Relaxed crystal structures

TaVMo2B4 (Cm), relaxed in r2SCAN:
{"group": "Cm", "cell": {"a": 6.331, "b": 6.145, "c": 4.498, "beta": 110.61}, "sites": [["Ta", "2a", 0, 0, 0], ["V", "2a", 0.5022, 0, 0.0127], ["Mo", "4b", 0.1465, 0.2495, 0.5876], ["B", "2a", 0.3584, 0, 0.4174], ["B", "2a", 0.8472, 0, 0.4098], ["B", "4b", 0.293, 0.2488, 0.1727]]}
